Relaxed structures: P6/mmm HfB2(11-20) on P-3m1 SrMg2As2(10-11)

4 cells of HfB2(11-20) on 2 of SrMg2As2(10-11), with [1-10-2] along [2-1-1-3]; the film is strained by −0.1% and −2.9% in the plane and +0.4% along its normal. The learned potential PET-MAD placed the film on the substrate, for up to three pairs of terminations. DFT then relaxed up to 6 Å on each side of the interface, with the rest of the substrate held and the rest of the film rigid, and the same atoms of each slab alone.

The interface (24 As, 64 B, 32 Hf, 24 Mg and 12 Sr atoms), relaxed in r2SCAN+rVV10:
156
Lattice="2.201 8.3142 0 -8.804 0 0 0 0 44.8" pbc="T T F"
Mg -6.604 4.292 6.671
Mg -2.203 4.292 6.671
As -4.403 5.594 7.084
As -0.001 5.594 7.084
Sr -6.605 7.932 7.35
Sr -2.203 7.932 7.35
As -6.605 1.861 7.583
As -2.203 1.861 7.583
Mg -4.403 3.102 8.421
Mg -0.001 3.102 8.421
Mg -4.403 6.01 9.729
Mg -0.001 6.01 9.729
As -6.605 7.331 10.477
As -2.203 7.331 10.477
Sr -6.605 1.328 10.75
Sr -2.203 1.328 10.75
As -4.403 3.625 11.019
As -0.001 3.625 11.019
Mg -6.603 4.927 11.74
Mg -2.201 4.927 11.74
Mg -6.603 7.78 13.128
Mg -2.201 7.78 13.128
As -6.603 0.765 13.888
As -2.201 0.765 13.888
Sr -4.402 3.07 14.128
Sr 0 3.07 14.128
As -6.603 5.376 14.369
As -2.201 5.376 14.369
Mg -4.402 6.675 15.128
Mg 0 6.675 15.128
Mg -6.603 1.213 16.516
Mg -2.201 1.213 16.516
As -4.402 2.513 17.276
As 0 2.513 17.276
Sr -6.603 4.818 17.516
Sr -2.201 4.818 17.516
As -4.402 7.124 17.757
As 0 7.124 17.757
Mg -4.402 0.109 18.516
Mg 0 0.109 18.516
Mg -4.402 2.961 19.904
Mg 0 2.961 19.904
As -6.62 4.213 20.566
As -2.174 4.263 20.761
Sr -4.386 6.581 20.815
Sr -0.011 6.572 20.964
As -0.024 0.6 21.136
As -4.357 0.566 21.181
Mg -6.558 1.79 21.906
Mg -2.213 1.895 21.914
Mg -6.605 4.687 23.064
Mg -2.341 4.844 23.453
As -4.517 6.186 23.711
Sr -8.768 0.009 24.154
As 0.126 5.99 24.322
As -6.427 2.338 24.628
Sr -2.173 8.212 24.572
As -2.475 2.714 24.979
Mg 0.101 3.146 25.544
Mg -5.869 5.107 25.679
Hf -4.389 2.843 27.002
Hf -1.685 5.049 26.985
Hf -7.11 0.809 27.088
B -0.749 1.13 27.148
B -1.839 2.456 27.078
Hf 1.028 7.047 27.084
B -4.658 0.444 27.234
B 0.862 4.615 27.241
B -4.152 5.325 27.205
B -5.233 6.721 27.197
B -1.413 7.415 27.223
B -6.889 3.304 27.255
B -2.467 3.247 28.599
B -0.255 0.458 28.7
Hf -2.726 0.809 28.662
B -5.216 1.158 28.714
B -6.311 2.526 28.698
Hf 0.008 2.886 28.656
B -3.577 4.605 28.675
Hf -6.036 4.98 28.689
B 0.266 5.332 28.705
B -0.831 6.703 28.71
Hf -3.318 7.033 28.664
B -5.788 7.396 28.712
B -1.915 2.54 30.235
B -4.673 0.462 30.284
Hf -7.145 0.808 30.275
B -0.812 1.165 30.268
Hf -4.388 2.884 30.261
B -6.866 3.242 30.277
B 0.828 4.623 30.282
Hf -1.65 4.968 30.255
B -4.115 5.309 30.278
B -5.222 6.697 30.283
Hf 1.102 7.053 30.276
B -1.372 7.393 30.282
B -0.269 0.466 31.845
B -5.217 1.16 31.848
B -6.321 2.543 31.848
B -2.466 3.242 31.829
B -3.57 4.619 31.843
B 0.282 5.314 31.848
B -0.823 6.698 31.848
B -5.77 7.394 31.849
Hf -2.741 0.813 31.859
Hf 0.003 2.889 31.858
Hf -6.043 4.97 31.869
Hf -3.294 7.044 31.868
B -4.668 0.464 33.421
Hf -7.145 0.811 33.42
B -0.818 1.159 33.419
B -1.917 2.543 33.421
Hf -4.393 2.89 33.42
B -6.871 3.238 33.419
B 0.834 4.621 33.421
Hf -1.642 4.968 33.42
B -4.12 5.316 33.419
B -5.219 6.7 33.421
Hf 1.109 7.047 33.42
B -1.369 7.395 33.419
B -0.269 0.464 34.979
Hf -2.744 0.812 35
B -5.218 1.158 34.978
B -6.322 2.543 34.979
Hf 0.007 2.89 35
B -2.467 3.237 34.978
B -3.571 4.621 34.979
Hf -6.045 4.969 35
B 0.285 5.315 34.978
B -0.819 6.7 34.979
Hf -3.294 7.047 35
B -5.768 7.394 34.978
B -4.669 0.462 36.56
Hf -7.145 0.811 36.568
B -0.819 1.159 36.56
B -1.917 2.541 36.56
Hf -4.393 2.89 36.568
B -6.872 3.238 36.56
B 0.834 4.619 36.56
Hf -1.642 4.968 36.568
B -4.12 5.317 36.56
B -5.219 6.698 36.56
Hf 1.109 7.047 36.568
B -1.369 7.395 36.56
B -0.249 0.444 38.081
B -5.237 1.177 38.084
B -6.302 2.522 38.081
B -2.486 3.256 38.084
B -3.551 4.601 38.081
B 0.265 5.334 38.084
B -0.799 6.679 38.081
B -5.787 7.413 38.084
Hf -2.745 0.812 38.175
Hf 0.006 2.891 38.175
Hf -6.047 4.969 38.175
Hf -3.296 7.048 38.175

The strained slab of P6/mmm HfB2(11-20) alone (64 B and 32 Hf atoms), relaxed in r2SCAN+rVV10:
96
Lattice="2.201 8.3142 0 -8.804 0 0 0 0 25.6" pbc="T T F"
Hf -7.136 0.832 7.201
Hf -4.385 2.91 7.201
Hf -1.634 4.989 7.201
Hf 1.117 7.067 7.201
B -4.64 0.461 7.327
B -0.827 1.202 7.327
B -1.888 2.539 7.327
B -6.88 3.281 7.327
B 0.863 4.618 7.327
B -4.128 5.359 7.327
B -5.19 6.696 7.327
B -1.377 7.438 7.327
B -0.257 0.478 8.842
Hf -2.734 0.832 8.844
B -5.21 1.185 8.842
B -6.309 2.557 8.842
Hf 0.018 2.91 8.844
B -2.459 3.263 8.842
B -3.558 4.635 8.842
Hf -6.035 4.989 8.844
B 0.292 5.342 8.842
B -0.807 6.714 8.842
Hf -3.284 7.067 8.844
B -5.761 7.42 8.842
B -4.662 0.484 10.429
Hf -7.135 0.831 10.449
B -0.805 1.179 10.428
B -1.91 2.562 10.429
Hf -4.384 2.91 10.449
B -6.858 3.258 10.428
B 0.841 4.641 10.429
Hf -1.633 4.989 10.449
B -4.107 5.336 10.428
B -5.212 6.719 10.429
Hf 1.118 7.067 10.449
B -1.355 7.415 10.428
B -0.259 0.485 12.006
Hf -2.733 0.832 12.032
B -5.208 1.178 12.006
B -6.311 2.564 12.006
Hf 0.018 2.91 12.032
B -2.457 3.256 12.006
B -3.56 4.642 12.006
Hf -6.035 4.989 12.032
B 0.294 5.335 12.006
B -0.809 6.721 12.006
Hf -3.284 7.067 12.032
B -5.758 7.413 12.006
B -4.659 0.484 13.582
Hf -7.135 0.831 13.582
B -0.808 1.179 13.581
B -1.908 2.562 13.582
Hf -4.384 2.91 13.582
B -6.861 3.258 13.581
B 0.844 4.641 13.582
Hf -1.632 4.988 13.582
B -4.11 5.336 13.581
B -5.209 6.72 13.582
Hf 1.119 7.067 13.582
B -1.359 7.415 13.581
B -0.259 0.484 15.14
B -5.208 1.178 15.14
B -6.312 2.563 15.14
B -2.457 3.257 15.14
B -3.561 4.641 15.14
B 0.294 5.335 15.14
B -0.81 6.72 15.14
B -5.759 7.414 15.14
Hf -2.734 0.832 15.162
Hf 0.017 2.91 15.162
Hf -6.036 4.989 15.162
Hf -3.284 7.067 15.162
B -4.659 0.482 16.722
Hf -7.135 0.831 16.729
B -0.809 1.179 16.722
B -1.908 2.561 16.722
Hf -4.384 2.91 16.729
B -6.862 3.258 16.722
B 0.844 4.639 16.722
Hf -1.632 4.988 16.729
B -4.111 5.336 16.722
B -5.209 6.718 16.722
Hf 1.119 7.067 16.729
B -1.359 7.415 16.722
B -0.239 0.464 18.243
B -5.227 1.197 18.245
B -6.292 2.542 18.243
B -2.476 3.275 18.245
B -3.541 4.621 18.243
B 0.275 5.354 18.245
B -0.789 6.699 18.243
B -5.778 7.433 18.245
Hf -2.736 0.832 18.336
Hf 0.016 2.91 18.336
Hf -6.037 4.989 18.336
Hf -3.286 7.068 18.336
